Relaxed point defects in Ge2SbTe4 (C2/m)

Each is one defect in a periodic cell, named by the atoms that it adds and removes. Nearby atoms may have rearranged, and its site needn't be the most stable one. Unless it was free, the lattice is the bulk crystal's, which may come from another functional.

One interstitial H atom (Ge10HSb5Te20), relaxed in r2SCAN+rVV10 with the lattice free:
36
Lattice="8.0966 6.1776 0.0015 -4.8594 6.1436 -6.4812 -6.4035 -4.1429 12.9255" pbc="T T T"
Ge -1.743 6.145 -4.675
Te -4.303 6.123 -3.484
Te -0.629 8.127 -3.043
Ge -3.25 4.063 -1.899
Te -5.844 4.023 -0.313
Te 2.209 6.111 -0.305
Sb -0.017 4.084 -0.117
Sb 8.015 6.164 -0.012
Sb 0.013 8.143 0.039
Te -2.239 2.042 0.245
Te -2.207 6.135 0.243
Ge 3.157 3.947 1.745
Ge -4.875 6.153 1.744
Ge -4.886 1.967 1.835
Te 0.575 3.977 2.952
Te 0.617 8.175 2.971
Te -3.824 4.041 3.423
Te 4.247 6.051 3.397
Ge -6.473 4.221 4.533
Ge 1.578 5.944 4.532
Ge 1.687 1.995 4.686
Te -0.984 6.076 6.147
Te -0.964 1.968 6.161
Sb -3.168 -0.146 6.283
Sb -3.177 4.101 6.348
Te 2.637 4.049 6.691
Te -5.427 6.099 6.676
Te -5.425 1.984 6.818
Ge -0.017 4.043 8.233
H -4.807 1.921 8.38
Te -2.6 0.029 9.415
Te -2.595 4.068 9.428
Te -7.05 -0.083 9.86
Te 1.052 2.021 9.906
Ge -1.535 2.048 11.094
Te -4.195 -2.146 12.63

One interstitial B atom (BGe20Sb10Te40), relaxed in r2SCAN+rVV10 with the lattice free:
71
Lattice="-6.3255 0 12.7881 11.3476 10.2061 -6.2903 -11.3477 10.2061 6.2903" pbc="T T T"
Te 7.567 10.21 -2.842
Ge 4.905 6.093 -1.762
Ge 4.905 14.326 -1.762
Ge 5.109 10.21 -1.496
Te 2.307 6.077 -0.257
Te 2.307 14.342 -0.257
Te 2.316 10.21 -0.206
Te 5.974 8.205 0.403
Te 5.974 12.214 0.403
Ge 3.238 8.084 1.797
Ge 3.238 12.335 1.797
Te 0.703 3.999 2.949
Te 0.703 16.42 2.949
Te 0.629 8.093 2.953
Te 0.629 12.326 2.953
Te -3.786 4.076 3.344
Te -3.786 16.343 3.344
Te 4.293 10.21 3.41
Te -3.764 8.151 3.461
Te -3.764 12.268 3.461
Ge 1.726 6.024 4.55
Ge 1.537 10.21 4.508
Ge 1.726 14.395 4.55
Ge -6.343 8.024 4.682
Ge -6.343 12.395 4.682
Te -9.07 8.176 5.966
Te -9.07 12.244 5.966
Te -0.927 6.072 6.13
Te -0.927 14.347 6.13
Sb -3.101 4.026 6.202
Te -0.923 10.21 6.205
Sb -3.101 16.393 6.202
Sb 4.63 10.21 6.26
Sb -3.071 8.043 6.548
Sb -3.071 12.376 6.548
Te -5.357 6.057 6.659
Te 2.719 8.144 6.735
Te 2.719 12.275 6.735
Te -5.357 14.362 6.659
Te -5.371 10.21 6.835
Ge -8.659 10.21 7.588
Ge -8.169 6.158 7.877
Ge -8.169 14.261 7.877
Ge 0.115 8.269 8.345
Ge 0.115 12.15 8.345
B -6.842 10.21 8.578
Te -10.696 10.21 9.252
Te -2.437 4.07 9.432
Te -2.437 16.349 9.432
Te -2.458 8.206 9.481
Te -2.458 12.213 9.481
Te -7.013 4.156 9.748
Te -6.869 8.235 9.697
Te -6.869 12.184 9.697
Te -7.013 16.263 9.748
Ge -9.553 8.222 10.873
Ge -9.553 12.197 10.873
Te -12.201 8.191 12.469
Te -12.201 12.228 12.469
Sb -6.501 4.129 12.704
Sb -6.293 8.247 12.727
Sb -6.293 12.172 12.727
Sb -6.501 16.29 12.704
Te -8.521 6.172 12.997
Sb -14.418 10.21 12.98
Te -8.521 14.247 12.997
Te -8.454 10.21 13.093
Ge -11.271 6.218 14.52
Ge -11.271 14.201 14.52
Ge -11.137 10.21 14.727
Te -13.72 10.21 15.82

One interstitial N atom (Ge20NSb10Te40), relaxed in r2SCAN+rVV10 with the lattice free:
71
Lattice="-6.2628 0.0148 12.8399 11.1359 10.1884 -6.3539 -11.2008 10.2521 6.3459" pbc="T T T"
Te 7.356 10.222 -2.996
Ge 4.733 10.263 -1.866
Ge 4.764 14.224 -1.807
Ge 4.908 6.053 -1.709
Te 2.241 6.087 -0.258
Te 2.166 10.201 -0.281
Te 2.173 14.296 -0.28
Sb 7.995 10.184 -0.08
Sb 0.039 16.366 0.049
Sb -0.062 8.073 0.21
Te 5.821 8.133 0.3
Te 5.777 12.245 0.262
Ge 3.12 12.124 1.713
Ge 3.262 8.184 1.909
Te 0.593 4.276 2.989
Te 0.606 12.183 2.995
Te 0.615 16.276 3.039
Te 0.645 8.212 3.096
Te -3.786 12.282 3.301
Te -3.765 4.072 3.396
Te -3.754 8.217 3.402
Te 4.276 10.229 3.419
Te -3.757 16.356 3.383
Ge -6.437 12.236 4.403
Ge -6.299 8.242 4.602
Ge 1.642 14.197 4.568
Ge 1.756 6.165 4.74
Ge 1.768 10.288 4.685
Te -0.937 10.252 6.148
Te -8.929 12.273 6.129
Te -0.894 6.146 6.182
Te -8.957 8.189 6.193
Sb -3.178 12.262 6.174
Te -0.891 14.303 6.154
Sb -3.163 4.138 6.405
Sb -3.179 8.258 6.522
Sb -11.124 10.292 6.452
Sb -3.152 16.358 6.519
Te -5.347 10.254 6.64
Te -5.386 6.179 6.653
Te 2.69 8.158 6.745
Te 2.67 12.23 6.742
Te -5.353 14.367 6.661
Ge -0.066 12.295 8.14
Ge -8.064 14.467 8.1
Ge -7.908 6.09 8.235
Ge 0.087 8.109 8.281
Ge -7.958 9.901 8.599
Te -2.545 4.106 9.426
Te -2.535 8.139 9.44
Te -11.156 10.6 9.365
Te -2.586 12.276 9.376
Te -2.528 16.365 9.43
N -9.497 9.515 9.63
Te -6.851 3.982 9.763
Te -6.989 12.27 9.827
Te -6.9 16.401 9.839
Te -6.654 7.945 9.963
Ge -9.658 12.552 10.942
Ge -9.32 8.221 10.986
Te -11.995 8.286 12.402
Te -12.165 12.367 12.544
Sb -6.213 4.049 12.675
Sb -6.338 12.228 12.659
Te -8.588 14.31 13.025
Te -8.478 10.129 13.095
Te -8.428 6.029 13.187
Ge -11.147 10.146 14.506
Ge -11.158 14.418 14.546
Ge -11.005 6.169 14.671
Te -13.717 10.196 15.722

One interstitial S atom (Ge20SSb10Te40), relaxed in r2SCAN+rVV10 with the lattice free:
71
Lattice="-6.3555 0.0371 12.7825 11.2964 10.199 -6.3104 -11.3786 10.3026 6.3284" pbc="T T T"
Te 7.495 10.15 -2.841
Ge 4.929 6.046 -1.742
Ge 4.989 10.069 -1.585
Ge 4.857 14.518 -1.569
Te 2.095 6.228 -0.341
Te 2.17 10.28 -0.226
Te 2.161 14.445 -0.231
Sb -0.132 4.213 0.086
Sb -0.196 12.376 0.229
Te 5.831 8.153 0.337
Te 5.866 12.23 0.395
Ge 3.087 8.095 1.693
Ge 3.218 12.363 1.949
Te 0.455 16.435 2.946
Te 0.431 4.143 3.018
Te 0.541 8.202 2.964
Te 0.53 12.322 3.025
Te -3.917 8.242 3.43
Te -3.879 16.374 3.383
Te -3.822 4.187 3.475
Te 4.219 10.227 3.475
Te -3.913 12.351 3.479
Ge 1.563 6.201 4.555
Ge -6.542 8.149 4.588
Ge 1.641 10.12 4.627
Ge 1.628 14.52 4.64
Ge -6.434 12.444 4.756
Te -9.253 8.302 6.015
Te -9.26 12.404 6.068
Te -1.018 6.171 6.17
Te -1.003 10.222 6.182
Te -1.031 14.409 6.171
Sb -3.215 16.379 6.229
Sb -3.152 8.219 6.339
Sb -3.23 4.082 6.425
Sb 4.83 10.269 6.424
Sb -3.175 12.354 6.584
Te -5.538 6.177 6.673
Te 2.648 8.218 6.687
Te 2.583 12.349 6.714
Te -5.483 10.335 6.757
Te -5.479 14.343 6.759
Ge -8.284 6.175 7.948
Ge 0.033 8.253 8.189
Ge -8.387 10.673 8.201
Ge -8.353 14.239 8.213
Ge 0.272 12.272 8.403
Te -10.934 10.409 9.334
Te -2.468 8.094 9.445
Te -2.607 16.415 9.439
Te -2.551 4.073 9.486
Te -2.586 12.331 9.461
Te -4.9 10.476 9.674
S -7.693 12.472 9.692
Te -7.204 16.401 9.72
Te -7.115 4.249 9.784
Te -7.12 8.397 9.758
Ge -9.931 8.317 10.83
Ge -9.729 12.415 11.03
Te -12.315 8.245 12.495
Te -12.433 12.393 12.522
Sb -6.535 8.269 12.613
Sb -6.472 16.526 12.611
Te -8.703 6.244 13.016
Sb -14.589 10.326 12.972
Te -8.691 10.403 13.034
Te -8.713 14.413 13.032
Ge -11.395 6.215 14.499
Ge -11.374 14.293 14.561
Ge -11.306 10.383 14.686
Te -13.932 10.345 15.816

One interstitial O atom (Ge20OSb10Te40), relaxed in r2SCAN+rVV10 with the lattice free:
71
Lattice="-6.276 0 12.8873 11.2 10.2699 -6.37 -11.2 10.2699 6.37" pbc="T T T"
Te 7.464 10.268 -2.914
Ge 4.761 6.08 -1.971
Ge 4.761 14.456 -1.971
Ge 4.968 10.268 -1.617
Te 2.226 6.153 -0.316
Te 2.226 14.384 -0.316
Te 2.189 10.268 -0.229
Sb -0.054 8.221 0.131
Sb -0.054 12.315 0.131
Te 5.833 8.25 0.325
Te 5.833 12.286 0.325
Ge 3.207 8.362 1.889
Ge 3.207 12.174 1.889
Te 0.596 4.136 2.957
Te 0.596 16.401 2.957
Te 0.63 8.289 3.076
Te 0.63 12.248 3.076
Te -3.775 4.125 3.311
Te -3.775 16.412 3.311
Te -3.789 8.191 3.403
Te -3.789 12.346 3.403
Te 4.326 10.268 3.534
Ge 1.641 6.147 4.508
Ge 1.641 14.39 4.508
Ge -6.311 8.068 4.609
Ge -6.311 12.469 4.609
Ge 1.835 10.268 4.913
Te -9.046 8.094 5.957
Te -9.046 12.443 5.957
Te -0.979 6.167 6.12
Te -0.979 14.37 6.12
Sb -3.142 4.087 6.177
Te -0.849 10.268 6.249
Sb -3.142 16.449 6.177
Te -5.341 6.144 6.631
Sb -3.087 8.113 6.551
Sb -11.089 10.268 6.591
Te -5.456 10.268 6.614
Sb -3.087 12.424 6.551
Te -5.341 14.393 6.631
Te 2.776 8.264 6.808
Te 2.776 12.272 6.808
O -7.378 10.268 7.276
Ge -8.155 6.213 7.959
Ge -8.155 14.324 7.959
Ge 0.133 8.339 8.308
Ge 0.133 12.198 8.308
Ge -7.784 10.268 9.025
Te -2.544 4.075 9.377
Te -10.414 10.268 9.432
Te -2.544 16.462 9.377
Te -2.499 8.245 9.456
Te -2.499 12.292 9.456
Te -6.952 4.12 9.739
Te -6.952 16.417 9.739
Te -6.811 8.024 9.936
Te -6.811 12.512 9.936
Ge -9.528 7.944 11.146
Ge -9.528 12.592 11.146
Sb -6.257 4.092 12.546
Te -12.1 8.201 12.535
Te -12.1 12.336 12.535
Sb -6.257 16.444 12.546
Te -8.563 6.16 13.128
Sb -14.408 10.268 13.097
Te -8.563 14.376 13.128
Te -8.458 10.268 13.176
Ge -11.184 6.295 14.529
Ge -11.184 14.241 14.529
Ge -11.07 10.268 14.763
Te -13.696 10.268 15.917
